Relaxed structures from a DFT study of these cases:
- I in place of one Ir atom in the top plane of the stepped Ir(211) surface
- I in place of one Ir atom 2.2 Å below the stepped Ir(211) surface
- I in place of one Ir atom 4.6 Å below the stepped Ir(211) surface

They can include metastable forms, forms that only their symmetry keeps from distorting, and reference structures, such as a clean host or a free molecule. Many lattices were held, and may come from another functional. Learned potentials proposed many of the starting structures, and made any amorphous part.

A slab (1 I and 55 Ir atoms), relaxed in rev-vdW-DF2 with the first 16 atoms held:
56
Lattice="8.6346 0 0 -1.7269 8.4602 0 0 0 23.7" pbc="T T F"
Ir 4.317 1.762 5.5
Ir 6.044 3.878 5.5
Ir -0.864 5.993 5.5
Ir 0.864 8.108 5.5
Ir 6.908 1.41 6.288
Ir 0 3.525 6.288
Ir 1.727 5.64 6.288
Ir 3.454 7.755 6.288
Ir 0.864 1.058 7.076
Ir 2.59 3.173 7.076
Ir 4.317 5.288 7.076
Ir 6.044 7.403 7.076
Ir 3.454 0.705 7.865
Ir 5.181 2.82 7.865
Ir 6.908 4.935 7.865
Ir 0 7.05 7.865
Ir 6.06 0.328 8.627
Ir 7.786 2.447 8.628
Ir 0.887 4.572 8.63
Ir 2.612 6.684 8.629
Ir 1.743 2.103 9.427
Ir 3.466 4.219 9.432
Ir 5.19 6.336 9.434
Ir -1.712 8.444 9.431
Ir 4.328 1.754 10.205
Ir 6.045 3.868 10.207
Ir -0.857 5.984 10.193
Ir 0.876 8.098 10.207
Ir 6.916 1.4 10.971
Ir -0.015 3.516 10.975
Ir 1.728 5.629 10.978
Ir 3.461 7.75 10.998
Ir 0.872 1.059 11.782
Ir 2.589 3.167 11.782
Ir 4.317 5.285 11.783
Ir 6.051 7.407 11.781
Ir 5.174 2.813 12.547
Ir 6.917 4.94 12.526
Ir 3.47 0.694 12.575
Ir 0.015 7.07 12.558
Ir 7.791 2.445 13.305
Ir 0.9 4.582 13.319
Ir 6.062 0.302 13.392
Ir 2.634 6.684 13.369
Ir 5.219 6.318 14.112
Ir 1.756 2.105 14.19
Ir 3.464 4.241 14.178
Ir 6.903 8.448 14.184
Ir 4.347 1.798 14.837
Ir -0.877 5.991 14.839
Ir 6.037 3.889 14.852
Ir 0.853 8.124 14.874
Ir 6.924 1.528 15.564
Ir -0.061 3.578 15.56
Ir 1.635 5.576 15.614
I 2.114 7.655 17.182

A slab (1 I and 55 Ir atoms), relaxed in rev-vdW-DF2 with the first 16 atoms held:
56
Lattice="8.6346 0 0 -1.7269 8.4602 0 0 0 23.7" pbc="T T F"
Ir 4.317 1.762 5.5
Ir 6.044 3.878 5.5
Ir -0.864 5.993 5.5
Ir 0.864 8.108 5.5
Ir 6.908 1.41 6.288
Ir 0 3.525 6.288
Ir 1.727 5.64 6.288
Ir 3.454 7.755 6.288
Ir 0.864 1.058 7.076
Ir 2.59 3.173 7.076
Ir 4.317 5.288 7.076
Ir 6.044 7.403 7.076
Ir 3.454 0.705 7.865
Ir 5.181 2.82 7.865
Ir 6.908 4.935 7.865
Ir 0 7.05 7.865
Ir 6.063 0.331 8.624
Ir 7.789 2.449 8.633
Ir 0.884 4.571 8.63
Ir 2.614 6.684 8.623
Ir 1.74 2.103 9.434
Ir 3.466 4.217 9.428
Ir 5.193 6.339 9.434
Ir -1.711 8.448 9.428
Ir 4.329 1.753 10.198
Ir 6.049 3.869 10.207
Ir -0.854 5.988 10.204
Ir 0.872 8.097 10.2
Ir 6.92 1.398 10.97
Ir -0.005 3.521 10.986
Ir 1.732 5.629 10.966
Ir 3.463 7.747 10.992
Ir 0.864 1.057 11.787
Ir 2.587 3.166 11.785
Ir 4.316 5.286 11.781
Ir 6.038 7.4 11.803
Ir 5.181 2.818 12.534
Ir 6.902 4.949 12.55
Ir 0 7.052 12.533
Ir 3.463 0.698 12.557
Ir 7.788 2.446 13.314
Ir 0.898 4.579 13.321
Ir 2.617 6.689 13.334
Ir 6.051 0.317 13.368
Ir 3.468 4.2 14.139
Ir 1.747 2.094 14.213
Ir 5.182 6.323 14.18
Ir -1.724 8.446 14.191
Ir 4.329 1.757 14.833
Ir 0.844 8.117 14.824
Ir 6.042 3.859 14.856
Ir -0.83 6.012 14.86
Ir 6.902 1.498 15.56
Ir -0.058 3.586 15.565
Ir 1.671 5.658 15.597
I 3.961 6.587 16.604

A slab (1 I and 55 Ir atoms), relaxed in rev-vdW-DF2 with the first 16 atoms held:
56
Lattice="8.6346 0 0 -1.7269 8.4602 0 0 0 23.7" pbc="T T F"
Ir 4.317 1.762 5.5
Ir 6.044 3.878 5.5
Ir -0.864 5.993 5.5
Ir 0.864 8.108 5.5
Ir 6.908 1.41 6.288
Ir 0 3.525 6.288
Ir 1.727 5.64 6.288
Ir 3.454 7.755 6.288
Ir 0.864 1.058 7.076
Ir 2.59 3.173 7.076
Ir 4.317 5.288 7.076
Ir 6.044 7.403 7.076
Ir 3.454 0.705 7.865
Ir 5.181 2.82 7.865
Ir 6.908 4.935 7.865
Ir 0 7.05 7.865
Ir 6.062 0.332 8.618
Ir 7.79 2.454 8.633
Ir 0.884 4.57 8.634
Ir 2.611 6.68 8.627
Ir 1.739 2.105 9.428
Ir 3.467 4.22 9.432
Ir 5.192 6.336 9.432
Ir -1.712 8.448 9.429
Ir 4.326 1.755 10.205
Ir 6.05 3.867 10.203
Ir -0.851 5.988 10.202
Ir 0.875 8.098 10.205
Ir 6.91 1.395 10.961
Ir -0.007 3.529 11.003
Ir 1.737 5.635 10.982
Ir 3.465 7.755 10.98
Ir 0.864 1.058 11.781
Ir 2.589 3.167 11.784
Ir 4.313 5.291 11.778
Ir 6.045 7.408 11.782
Ir 5.179 2.813 12.535
Ir 6.903 4.94 12.536
Ir 0.003 7.053 12.536
Ir 3.47 0.691 12.562
Ir 7.799 2.454 13.325
Ir 0.889 4.573 13.336
Ir 6.058 0.311 13.38
Ir 2.639 6.688 13.41
Ir 5.211 6.319 14.119
Ir 1.754 2.085 14.195
Ir 3.474 4.227 14.165
Ir 6.907 8.452 14.19
Ir 4.324 1.765 14.831
Ir 6.027 3.881 14.848
Ir -0.891 6.013 14.848
Ir 0.857 8.105 14.827
Ir 6.875 1.496 15.552
Ir -0.08 3.531 15.6
Ir 1.647 5.678 15.572
I 1.083 4.39 17.821

A slab (1 I and 55 Ir atoms), relaxed in rev-vdW-DF2 with the first 16 atoms held:
56
Lattice="8.6346 0 0 -1.7269 8.4602 0 0 0 23.7" pbc="T T F"
Ir 4.317 1.762 5.5
Ir 6.044 3.878 5.5
Ir -0.864 5.993 5.5
Ir 0.864 8.108 5.5
Ir 6.908 1.41 6.288
Ir 0 3.525 6.288
Ir 1.727 5.64 6.288
Ir 3.454 7.755 6.288
Ir 0.864 1.058 7.076
Ir 2.59 3.173 7.076
Ir 4.317 5.288 7.076
Ir 6.044 7.403 7.076
Ir 3.454 0.705 7.865
Ir 5.181 2.82 7.865
Ir 6.908 4.935 7.865
Ir 0 7.05 7.865
Ir 6.06 0.338 8.626
Ir 7.792 2.451 8.616
Ir 0.886 4.565 8.628
Ir 2.61 6.679 8.617
Ir 1.74 2.103 9.433
Ir 3.473 4.22 9.424
Ir 5.192 6.335 9.431
Ir -1.718 8.45 9.42
Ir 4.325 1.756 10.215
Ir 6.057 3.873 10.201
Ir -0.866 5.989 10.21
Ir 0.869 8.097 10.201
Ir 6.912 1.404 10.966
Ir 0.007 3.523 10.974
Ir 1.729 5.636 10.978
Ir 3.458 7.751 10.968
Ir 0.865 1.05 11.786
Ir 2.604 3.17 11.795
Ir 4.33 5.285 11.782
Ir 6.048 7.399 11.781
Ir 6.898 4.942 12.541
Ir 3.475 0.712 12.576
Ir 5.172 2.801 12.59
Ir -0.004 7.068 12.558
Ir 6.032 0.361 13.305
Ir 7.783 2.445 13.324
Ir 0.883 4.569 13.329
Ir 2.611 6.692 13.336
Ir 1.767 2.108 14.096
Ir 3.489 4.249 14.127
Ir 5.196 6.331 14.206
Ir 6.895 8.439 14.154
Ir 6.086 3.88 14.841
Ir -0.845 5.961 14.881
Ir 0.876 8.089 14.906
Ir 6.751 1.402 15.53
Ir 3.451 7.883 15.539
Ir -0.035 3.554 15.612
Ir 1.688 5.665 15.577
I 1.948 1.76 16.724

A slab (1 I and 55 Ir atoms), relaxed in rev-vdW-DF2 with the first 16 atoms held:
56
Lattice="8.6346 0 0 -1.7269 8.4602 0 0 0 23.7" pbc="T T F"
Ir 4.317 1.762 5.5
Ir 6.044 3.878 5.5
Ir -0.864 5.993 5.5
Ir 0.864 8.108 5.5
Ir 6.908 1.41 6.288
Ir 0 3.525 6.288
Ir 1.727 5.64 6.288
Ir 3.454 7.755 6.288
Ir 0.864 1.058 7.076
Ir 2.59 3.173 7.076
Ir 4.317 5.288 7.076
Ir 6.044 7.403 7.076
Ir 3.454 0.705 7.865
Ir 5.181 2.82 7.865
Ir 6.908 4.935 7.865
Ir 0 7.05 7.865
Ir 6.057 0.335 8.621
Ir 7.79 2.445 8.623
Ir 0.887 4.565 8.62
Ir 2.612 6.692 8.618
Ir 3.467 4.218 9.434
Ir 5.187 6.34 9.431
Ir -1.715 8.452 9.436
Ir 1.752 2.093 9.45
Ir 4.333 1.746 10.225
Ir 6.054 3.87 10.195
Ir -0.858 5.987 10.197
Ir 0.88 8.096 10.223
Ir 6.901 1.403 10.978
Ir 0.013 3.524 10.957
Ir 1.728 5.643 10.958
Ir 3.435 7.769 10.987
Ir 0.901 1.055 11.79
Ir 2.602 3.139 11.791
Ir 4.312 5.288 11.772
Ir 6.038 7.403 11.774
Ir 5.157 2.815 12.534
Ir 6.905 4.937 12.526
Ir -0.002 7.073 12.529
Ir 6.03 0.347 13.308
Ir 7.791 2.441 13.321
Ir 0.887 4.567 13.31
Ir 2.61 6.719 13.297
Ir -1.713 8.453 14.139
Ir 1.773 2.078 14.164
Ir 3.462 4.223 14.153
Ir 5.2 6.324 14.157
Ir 4.265 1.743 14.736
Ir 0.884 8.152 14.73
Ir 6.054 3.881 14.839
Ir -0.871 5.992 14.841
Ir -0.041 3.594 15.534
Ir 1.652 5.703 15.537
Ir 6.868 1.476 15.571
Ir 3.363 7.777 15.556
I 6.326 0.101 17.76

A slab (1 I and 55 Ir atoms), relaxed in rev-vdW-DF2 with the first 16 atoms held:
56
Lattice="8.6346 0 0 -1.7269 8.4602 0 0 0 23.7" pbc="T T F"
Ir 4.317 1.762 5.5
Ir 6.044 3.878 5.5
Ir -0.864 5.993 5.5
Ir 0.864 8.108 5.5
Ir 6.908 1.41 6.288
Ir 0 3.525 6.288
Ir 1.727 5.64 6.288
Ir 3.454 7.755 6.288
Ir 0.864 1.058 7.076
Ir 2.59 3.173 7.076
Ir 4.317 5.288 7.076
Ir 6.044 7.403 7.076
Ir 3.454 0.705 7.865
Ir 5.181 2.82 7.865
Ir 6.908 4.935 7.865
Ir 0 7.05 7.865
Ir 6.062 0.338 8.63
Ir 7.789 2.446 8.62
Ir 0.884 4.565 8.622
Ir 2.614 6.684 8.619
Ir 1.742 2.1 9.43
Ir 3.472 4.218 9.431
Ir 5.19 6.338 9.429
Ir -1.718 8.452 9.429
Ir 4.328 1.753 10.214
Ir 6.055 3.873 10.199
Ir -0.869 5.997 10.216
Ir 0.869 8.098 10.199
Ir 6.911 1.407 10.975
Ir 0.008 3.532 10.963
Ir 1.721 5.631 10.963
Ir 3.457 7.752 10.975
Ir 0.87 1.057 11.78
Ir 2.602 3.163 11.794
Ir 4.32 5.281 11.781
Ir 6.039 7.406 11.788
Ir 6.897 4.936 12.534
Ir -0.003 7.061 12.535
Ir 3.476 0.721 12.589
Ir 5.17 2.795 12.589
Ir 7.791 2.418 13.338
Ir 0.888 4.562 13.324
Ir 2.642 6.688 13.338
Ir 6.031 0.363 13.353
Ir 1.741 2.095 14.132
Ir 3.476 4.221 14.131
Ir 5.199 6.317 14.184
Ir -1.696 8.448 14.184
Ir 6.085 3.894 14.825
Ir 0.854 8.064 14.825
Ir -0.866 5.994 14.862
Ir 6.808 1.476 15.567
Ir -0.022 3.586 15.568
Ir 1.662 5.649 15.568
Ir 3.369 7.839 15.567
I 5.779 0.569 17.803

A slab (1 I and 55 Ir atoms), relaxed in rev-vdW-DF2 with the first 16 atoms held:
56
Lattice="8.6346 0 0 -1.7269 8.4602 0 0 0 23.7" pbc="T T F"
Ir 4.317 1.762 5.5
Ir 6.044 3.878 5.5
Ir -0.864 5.993 5.5
Ir 0.864 8.108 5.5
Ir 6.908 1.41 6.288
Ir 0 3.525 6.288
Ir 1.727 5.64 6.288
Ir 3.454 7.755 6.288
Ir 0.864 1.058 7.076
Ir 2.59 3.173 7.076
Ir 4.317 5.288 7.076
Ir 6.044 7.403 7.076
Ir 3.454 0.705 7.865
Ir 5.181 2.82 7.865
Ir 6.908 4.935 7.865
Ir 0 7.05 7.865
Ir 6.062 0.338 8.63
Ir 7.795 2.457 8.609
Ir 0.883 4.567 8.629
Ir 2.606 6.676 8.609
Ir 1.741 2.103 9.433
Ir 3.468 4.218 9.434
Ir 5.194 6.334 9.426
Ir -1.714 8.449 9.426
Ir 4.336 1.747 10.224
Ir 6.047 3.869 10.209
Ir -0.843 5.976 10.196
Ir 0.872 8.106 10.209
Ir 6.933 1.428 10.948
Ir 3.441 7.726 10.948
Ir 0.013 3.522 10.985
Ir 1.732 5.627 10.985
Ir 0.835 1.055 11.792
Ir 2.596 3.168 11.793
Ir 4.314 5.316 11.792
Ir 6.078 7.375 11.759
Ir 3.411 0.724 12.549
Ir 5.154 2.858 12.549
Ir 6.906 4.935 12.544
Ir 0 7.051 12.544
Ir 7.821 2.485 13.337
Ir 0.895 4.556 13.341
Ir 2.583 6.645 13.337
I 6.15 0.266 13.622
Ir 1.737 2.099 14.213
Ir 3.471 4.224 14.212
Ir 5.235 6.235 14.251
Ir -1.608 8.429 14.251
Ir 6.052 3.822 14.89
Ir -0.847 5.979 14.857
Ir 0.92 8.111 14.89
Ir 4.261 1.808 14.954
Ir -0.029 3.585 15.61
Ir 1.663 5.656 15.609
Ir 6.914 1.548 15.74
Ir 3.319 7.722 15.741

A slab (1 I and 55 Ir atoms), relaxed in rev-vdW-DF2 with the first 16 atoms held:
56
Lattice="8.6346 0 0 -1.7269 8.4602 0 0 0 23.7" pbc="T T F"
Ir 4.317 1.762 5.5
Ir 6.044 3.878 5.5
Ir -0.864 5.993 5.5
Ir 0.864 8.108 5.5
Ir 6.908 1.41 6.288
Ir 0 3.525 6.288
Ir 1.727 5.64 6.288
Ir 3.454 7.755 6.288
Ir 0.864 1.058 7.076
Ir 2.59 3.173 7.076
Ir 4.317 5.288 7.076
Ir 6.044 7.403 7.076
Ir 3.454 0.705 7.865
Ir 5.181 2.82 7.865
Ir 6.908 4.935 7.865
Ir 0 7.05 7.865
Ir 6.061 0.339 8.631
Ir 7.787 2.441 8.628
Ir 0.876 4.572 8.615
Ir 2.62 6.688 8.628
Ir 1.738 2.099 9.436
Ir 3.473 4.223 9.437
Ir 5.197 6.351 9.416
Ir 6.905 8.444 9.415
Ir 4.343 1.742 10.221
Ir 6.054 3.872 10.204
Ir -0.865 5.994 10.208
Ir 0.87 8.1 10.203
Ir 6.922 1.394 10.995
Ir 0.01 3.533 10.954
Ir 1.721 5.629 10.954
Ir 3.473 7.744 10.996
Ir 0.862 1.056 11.791
Ir 2.607 3.16 11.789
Ir 4.318 5.291 11.793
Ir 6.013 7.429 11.81
Ir 6.898 4.95 12.521
Ir -0.016 7.058 12.521
Ir 3.486 0.708 12.58
Ir 5.185 2.787 12.581
Ir 7.773 2.458 13.295
Ir 0.874 4.575 13.287
Ir 2.6 6.701 13.297
Ir 1.754 2.076 14.145
Ir 3.497 4.211 14.147
Ir 8.589 0.021 14.158
Ir 5.151 6.386 14.157
Ir 6.087 3.944 14.793
Ir -0.863 5.992 14.838
Ir 0.808 8.052 14.794
Ir 6.725 1.401 15.332
Ir 3.426 7.928 15.342
Ir -0.009 3.537 15.576
Ir 1.712 5.645 15.577
Ir 2.504 3.241 16.28
I 4.51 1.599 17.079

A slab (1 I and 55 Ir atoms), relaxed in rev-vdW-DF2 with the first 16 atoms held:
56
Lattice="8.6346 0 0 -1.7269 8.4602 0 0 0 23.7" pbc="T T F"
Ir 4.317 1.762 5.5
Ir 6.044 3.878 5.5
Ir -0.864 5.993 5.5
Ir 0.864 8.108 5.5
Ir 6.908 1.41 6.288
Ir 0 3.525 6.288
Ir 1.727 5.64 6.288
Ir 3.454 7.755 6.288
Ir 0.864 1.058 7.076
Ir 2.59 3.173 7.076
Ir 4.317 5.288 7.076
Ir 6.044 7.403 7.076
Ir 3.454 0.705 7.865
Ir 5.181 2.82 7.865
Ir 6.908 4.935 7.865
Ir 0 7.05 7.865
Ir 6.068 0.341 8.629
Ir 7.788 2.446 8.629
Ir 0.866 4.548 8.597
Ir 2.625 6.703 8.597
Ir 1.732 2.136 9.448
Ir 3.497 4.195 9.415
Ir 5.161 6.336 9.448
Ir -1.723 8.457 9.445
Ir 4.326 1.754 10.219
Ir 6.054 3.871 10.219
Ir -0.914 5.999 10.202
Ir 0.847 8.156 10.202
Ir 6.92 1.401 11.017
Ir -0.04 3.454 11.008
I 1.725 5.642 11.038
Ir 3.515 7.809 11.008
Ir 0.87 1.052 11.834
Ir 6.051 7.398 11.834
Ir 2.628 3.109 11.852
Ir 4.387 5.264 11.852
Ir 3.463 0.667 12.579
Ir 5.188 2.814 12.578
Ir 6.948 4.934 12.579
Ir -0.054 7.095 12.636
Ir 6.082 0.335 13.376
Ir 7.796 2.435 13.377
Ir 0.881 4.531 13.433
Ir 2.645 6.691 13.433
Ir 3.469 4.219 14.236
Ir 1.754 2.088 14.262
Ir 5.213 6.325 14.262
Ir -1.72 8.455 14.285
Ir 4.325 1.76 14.904
Ir 6.049 3.871 14.904
Ir -0.857 5.98 14.931
Ir 0.878 8.104 14.931
Ir 6.851 1.457 15.643
Ir -0.081 3.54 15.646
Ir 1.677 5.682 15.648
Ir 3.423 7.832 15.646
